Relaxed structures: P4/nmm NdSF(001) on Fm-3m Ar(100)

4 cells of NdSF(001) on 5 of Ar(100), with [010] along [01-3]; the film is strained by +4.1% and +4.1% in the plane and −4.5% along its normal. The learned potential PET-MAD placed the film on the substrate, for up to three pairs of terminations. DFT then relaxed up to 6 Å on each side of the interface, with the rest of the substrate held and the rest of the film rigid, and the same atoms of each slab alone.

The interface (35 Ar, 24 F, 24 Nd and 24 S atoms), relaxed in r2SCAN+rVV10:
107
Lattice="3.6603 7.3206 0 -7.3206 3.6603 0 0 0 51.2" pbc="T T F"
Ar -3.716 3.652 6.585
Ar -0.056 3.652 6.585
Ar -3.716 7.312 6.585
Ar -0.056 7.312 6.585
Ar 3.604 7.312 6.585
Ar -1.859 1.823 9.325
Ar -5.52 5.484 9.325
Ar -1.859 5.484 9.325
Ar 1.801 5.484 9.325
Ar -1.859 9.144 9.325
Ar 0 0 12.053
Ar -3.66 3.66 12.053
Ar 0 3.66 12.053
Ar -3.66 7.321 12.053
Ar 0 7.321 12.053
Ar -1.83 1.83 14.641
Ar -5.49 5.49 14.641
Ar -1.83 5.49 14.641
Ar 1.83 5.49 14.641
Ar -1.83 9.151 14.641
Ar 0 0 17.229
Ar -3.66 3.66 17.229
Ar 0 3.66 17.229
Ar -3.66 7.321 17.229
Ar 0 7.321 17.229
Ar -5.358 5.449 19.891
Ar 2.07 5.62 19.928
Ar -1.741 1.897 19.973
Ar -1.744 5.614 20.013
Ar -1.641 9.202 20.581
Ar 0.342 3.777 22.292
Ar -2.755 3.013 23.47
Ar -6.106 4.33 23.484
Ar -0.384 6.906 23.565
Ar -3.859 8.292 23.617
S 0.484 3.826 26.23
S -3.174 5.654 26.248
S 2.314 7.492 26.249
S -1.347 9.321 26.281
Nd -2.256 2.914 27.113
Nd -5.918 4.746 27.113
Nd -0.427 6.573 27.106
Nd -4.089 8.404 27.106
F -0.424 2.003 28.612
F -4.084 3.834 28.618
F -1.336 4.743 28.61
F 1.402 5.655 28.608
F -5.005 6.577 28.609
F -2.259 7.482 28.615
F 0.493 8.402 28.617
F -3.179 10.238 28.617
Nd 0.49 3.83 30.104
Nd -3.17 5.66 30.102
Nd 2.319 7.489 30.102
Nd -1.341 9.319 30.097
S -2.256 2.914 30.883
S -5.916 4.745 30.883
S -0.425 6.575 30.883
S -4.086 8.405 30.883
S 0.491 3.829 32.941
S -3.17 5.66 32.941
S 2.321 7.49 32.941
S -1.339 9.32 32.941
Nd -2.256 2.914 33.71
Nd -5.916 4.745 33.71
Nd -0.426 6.575 33.71
Nd -4.086 8.405 33.71
F -0.426 2.001 35.206
F -4.086 3.831 35.206
F -1.34 4.744 35.205
F 1.405 5.661 35.206
F -5.001 6.574 35.205
F -2.256 7.491 35.206
F 0.49 8.404 35.205
F -3.171 10.235 35.205
Nd 0.49 3.831 36.699
Nd -3.17 5.661 36.699
Nd 2.321 7.491 36.699
Nd -1.34 9.322 36.699
S -2.256 2.914 37.47
S -5.916 4.745 37.47
S -0.425 6.575 37.47
S -4.086 8.405 37.47
S 0.491 3.829 39.528
S -3.17 5.66 39.528
S 2.321 7.49 39.528
S -1.339 9.32 39.528
Nd -2.256 2.913 40.34
Nd -5.917 4.743 40.34
Nd -0.426 6.573 40.34
Nd -4.087 8.403 40.34
F -0.422 1.994 41.918
F -4.082 3.824 41.918
F -1.337 4.742 41.919
F 1.408 5.654 41.918
F -4.998 6.572 41.919
F -2.252 7.484 41.918
F 0.493 8.402 41.919
F -3.168 10.232 41.919
Nd 0.493 3.822 43.507
Nd -3.168 5.652 43.507
Nd 2.323 7.482 43.507
Nd -1.337 9.312 43.507
S -2.253 2.912 44.382
S -5.914 4.742 44.382
S -0.423 6.572 44.382
S -4.084 8.402 44.382

The strained slab of P4/nmm NdSF(001) alone (24 F, 24 Nd and 24 S atoms), relaxed in r2SCAN+rVV10:
72
Lattice="3.6603 7.3206 0 -7.3206 3.6603 0 0 0 32" pbc="T T F"
S 0.513 3.837 7.03
S -3.148 5.667 7.03
S 2.343 7.497 7.03
S -1.318 9.328 7.03
Nd -2.232 2.921 7.897
Nd -5.892 4.752 7.897
Nd -0.402 6.582 7.897
Nd -4.062 8.413 7.897
F -0.402 2.006 9.4
F -4.062 3.837 9.4
F -1.317 4.752 9.4
F 1.428 5.667 9.4
F -4.978 6.582 9.4
F -2.232 7.497 9.4
F 0.513 8.412 9.4
F -3.147 10.242 9.4
Nd 0.513 3.837 10.893
Nd -3.147 5.667 10.893
Nd 2.343 7.497 10.893
Nd -1.317 9.327 10.893
S -2.232 2.921 11.677
S -5.892 4.752 11.677
S -0.402 6.582 11.677
S -4.062 8.412 11.677
S 0.514 3.837 13.735
S -3.146 5.667 13.735
S 2.344 7.497 13.735
S -1.316 9.327 13.735
Nd -2.232 2.922 14.505
Nd -5.892 4.752 14.505
Nd -0.402 6.582 14.505
Nd -4.062 8.412 14.505
F -0.402 2.008 16.001
F -4.062 3.838 16.001
F -1.317 4.751 16
F 1.428 5.668 16.001
F -4.977 6.581 16
F -2.232 7.498 16.001
F 0.513 8.411 16
F -3.147 10.242 16
Nd 0.514 3.838 17.494
Nd -3.146 5.668 17.494
Nd 2.344 7.499 17.494
Nd -1.316 9.329 17.494
S -2.232 2.921 18.265
S -5.892 4.752 18.265
S -0.402 6.582 18.265
S -4.062 8.412 18.265
S 0.514 3.837 20.323
S -3.146 5.667 20.323
S 2.344 7.497 20.323
S -1.316 9.327 20.323
Nd -2.233 2.92 21.134
Nd -5.893 4.75 21.134
Nd -0.403 6.58 21.134
Nd -4.063 8.41 21.134
F -0.399 2.001 22.712
F -4.059 3.831 22.712
F -1.314 4.749 22.713
F 1.432 5.661 22.712
F -4.974 6.579 22.713
F -2.229 7.491 22.712
F 0.516 8.409 22.713
F -3.144 10.239 22.713
Nd 0.516 3.829 24.302
Nd -3.144 5.659 24.302
Nd 2.346 7.489 24.302
Nd -1.314 9.319 24.302
S -2.23 2.919 25.177
S -5.89 4.749 25.177
S -0.4 6.579 25.177
S -4.06 8.409 25.177
